Relaxed structures from a DFT study of O on Se's site in free-standing monolayer 2H-WSe2

They can include metastable forms and reference structures, such as a clean host or a free molecule. Learned potentials proposed many of the starting structures, and made any amorphous part.

A slab (OSe161W81), relaxed in r2SCAN+rVV10:
243
Lattice="29.6926 0 0 -14.8463 25.7145 0 0 0 19" pbc="T T F"
Se 0 1.905 7.67
Se 3.298 1.919 7.883
Se 6.596 1.909 7.946
Se 23.096 1.909 7.946
Se 26.395 1.919 7.883
Se -1.661 4.753 7.883
Se 1.661 4.753 7.883
Se 4.957 4.767 7.935
Se 24.736 4.767 7.935
Se -3.302 7.615 7.946
Se 0 7.624 7.921
Se 3.302 7.615 7.946
Se -11.552 21.905 7.946
Se 11.552 21.905 7.946
Se 14.846 21.896 7.935
Se -13.21 24.756 7.883
Se -9.893 24.759 7.922
Se 9.893 24.76 7.921
Se 13.21 24.756 7.883
Se 9.896 1.907 7.977
Se 13.196 1.907 7.99
Se 16.496 1.907 7.99
Se 19.796 1.907 7.977
Se 8.251 4.764 7.972
Se 11.548 4.763 7.99
Se 14.846 4.763 7.995
Se 18.144 4.763 7.99
Se 21.442 4.764 7.972
Se 6.601 7.621 7.972
Se 9.899 7.62 7.99
Se 13.197 7.62 7.998
Se 16.495 7.62 7.998
Se 19.794 7.62 7.99
Se 23.091 7.621 7.972
Se -4.95 10.474 7.977
Se -1.651 10.477 7.963
Se 1.651 10.477 7.963
Se 4.95 10.474 7.977
Se 8.25 10.476 7.99
Se 11.548 10.476 7.998
Se 14.846 10.476 8.001
Se 18.145 10.476 7.998
Se 21.443 10.477 7.99
Se -6.6 13.332 7.99
Se -3.301 13.333 7.983
Se 0 13.335 7.979
Se 3.301 13.333 7.983
Se 6.6 13.332 7.99
Se 9.899 13.333 7.995
Se 13.197 13.333 7.998
Se 16.496 13.333 7.998
Se 19.794 13.333 7.995
Se -8.25 16.19 7.99
Se -4.95 16.19 7.989
Se -1.65 16.191 7.988
Se 1.65 16.191 7.988
Se 4.95 16.19 7.989
Se 8.25 16.19 7.99
Se 11.548 16.189 7.99
Se 14.846 16.189 7.99
Se 18.145 16.189 7.99
Se -9.9 19.047 7.977
Se -6.599 19.047 7.983
Se -3.299 19.047 7.988
Se 0 19.048 7.99
Se 3.299 19.047 7.988
Se 6.599 19.047 7.983
Se 9.9 19.048 7.977
Se 13.197 19.044 7.972
Se 16.496 19.044 7.972
Se -8.248 21.903 7.963
Se -4.948 21.904 7.979
Se -1.649 21.905 7.988
Se 1.649 21.905 7.988
Se 4.948 21.904 7.979
Se 8.248 21.903 7.963
Se -6.596 24.763 7.963
Se -3.299 24.763 7.983
Se 0 24.764 7.989
Se 3.299 24.763 7.983
Se 6.596 24.763 7.963
W 3.275 0.014 9.55
W 26.418 0.014 9.55
W 0 0.118 9.477
W -1.547 2.798 9.477
W 1.547 2.798 9.477
W 0 5.686 9.55
W 6.579 0.005 9.608
W 9.888 0.002 9.639
W 19.804 0.002 9.639
W 23.113 0.005 9.608
W 4.919 2.858 9.588
W 8.231 2.856 9.63
W 21.461 2.856 9.63
W 24.773 2.859 9.588
W -3.285 5.688 9.588
W 3.286 5.688 9.588
W 6.588 5.708 9.626
W 9.891 5.712 9.649
W 19.802 5.711 9.649
W 23.105 5.708 9.626
W -4.939 8.558 9.63
W -1.644 8.553 9.608
W 1.644 8.553 9.608
W 4.939 8.558 9.63
W 8.242 8.567 9.649
W 21.45 8.567 9.649
W -3.296 11.42 9.639
W 0 11.418 9.632
W 3.296 11.42 9.639
W -1.649 14.281 9.648
W 1.649 14.281 9.648
W 13.197 17.15 9.649
W 16.495 17.15 9.649
W -11.554 20.015 9.63
W -8.254 20.007 9.639
W -4.953 20.003 9.648
W 4.953 20.003 9.648
W 8.254 20.007 9.639
W 11.554 20.016 9.63
W 14.846 20.012 9.626
W -13.213 22.882 9.588
W -9.911 22.871 9.608
W -6.607 22.863 9.632
W -3.304 22.859 9.648
W 3.304 22.859 9.648
W 6.607 22.863 9.632
W 9.911 22.871 9.608
W 13.213 22.882 9.588
W 13.194 0.001 9.652
W 16.499 0.001 9.652
W 11.54 2.856 9.651
W 14.846 2.857 9.657
W 18.152 2.856 9.651
W 13.195 5.713 9.66
W 16.498 5.713 9.66
W 11.544 8.57 9.661
W 14.846 8.571 9.665
W 18.149 8.57 9.661
W -6.594 11.423 9.651
W 6.594 11.423 9.651
W 9.895 11.428 9.66
W 13.196 11.429 9.665
W 16.497 11.429 9.665
W 19.797 11.428 9.66
W -8.248 14.286 9.657
W -4.948 14.283 9.652
W 4.948 14.283 9.652
W 8.248 14.286 9.657
W 11.547 14.288 9.66
W 14.846 14.289 9.661
W 18.146 14.288 9.66
W -9.9 17.149 9.651
W -6.6 17.145 9.652
W -3.3 17.142 9.653
W 0 17.142 9.653
W 3.3 17.142 9.653
W 6.6 17.145 9.652
W 9.9 17.149 9.651
W -1.651 20.001 9.653
W 1.651 20.001 9.653
W 0 22.859 9.653
O 0 1.905 10.51
Se 3.19 1.913 11.204
Se 26.502 1.913 11.204
Se -1.602 4.664 11.204
Se 1.602 4.664 11.204
Se -13.258 24.852 11.204
Se 13.258 24.852 11.204
Se 6.551 1.906 11.273
Se 9.875 1.905 11.304
Se 13.19 1.904 11.318
Se 16.502 1.904 11.318
Se 19.817 1.905 11.304
Se 23.141 1.906 11.273
Se 4.916 4.743 11.268
Se 24.776 4.743 11.268
Se 8.227 4.754 11.301
Se 11.537 4.758 11.318
Se 14.846 4.759 11.324
Se 18.156 4.758 11.318
Se 21.466 4.754 11.3
Se -3.276 7.578 11.273
Se 0 7.565 11.253
Se 3.276 7.578 11.273
Se 6.581 7.605 11.301
Se 9.887 7.613 11.318
Se 13.193 7.616 11.327
Se 16.5 7.616 11.327
Se 19.806 7.613 11.318
Se 23.111 7.605 11.3
Se -1.644 10.447 11.29
Se 1.644 10.447 11.29
Se -4.938 10.457 11.304
Se 4.938 10.457 11.304
Se 8.24 10.47 11.318
Se 11.543 10.475 11.327
Se 14.846 10.476 11.33
Se 18.15 10.475 11.327
Se 21.453 10.469 11.318
Se -6.595 13.328 11.318
Se -3.296 13.321 11.311
Se 0 13.318 11.307
Se 3.296 13.321 11.311
Se 6.595 13.328 11.318
Se 9.895 13.335 11.324
Se 13.196 13.338 11.327
Se 16.497 13.338 11.327
Se 19.797 13.335 11.324
Se -8.251 16.197 11.318
Se -4.95 16.19 11.317
Se -1.65 16.185 11.316
Se 1.65 16.185 11.316
Se 4.95 16.19 11.317
Se 8.251 16.197 11.318
Se 11.549 16.201 11.318
Se 14.846 16.203 11.318
Se 18.144 16.201 11.318
Se 0 19.048 11.318
Se -9.909 19.067 11.304
Se -6.607 19.057 11.311
Se -3.304 19.05 11.316
Se 3.304 19.05 11.316
Se 6.608 19.057 11.311
Se 9.909 19.067 11.304
Se 13.201 19.07 11.3
Se 16.492 19.07 11.301
Se -11.571 21.945 11.273
Se -8.27 21.924 11.29
Se -4.963 21.913 11.307
Se -1.654 21.908 11.316
Se 1.654 21.908 11.316
Se 4.963 21.913 11.307
Se 8.27 21.924 11.29
Se 11.571 21.945 11.273
Se 14.846 21.943 11.268
Se -9.945 24.789 11.253
Se -6.626 24.772 11.29
Se -3.312 24.765 11.311
Se 0 24.764 11.317
Se 3.312 24.766 11.311
Se 6.626 24.772 11.29
Se 9.945 24.789 11.253
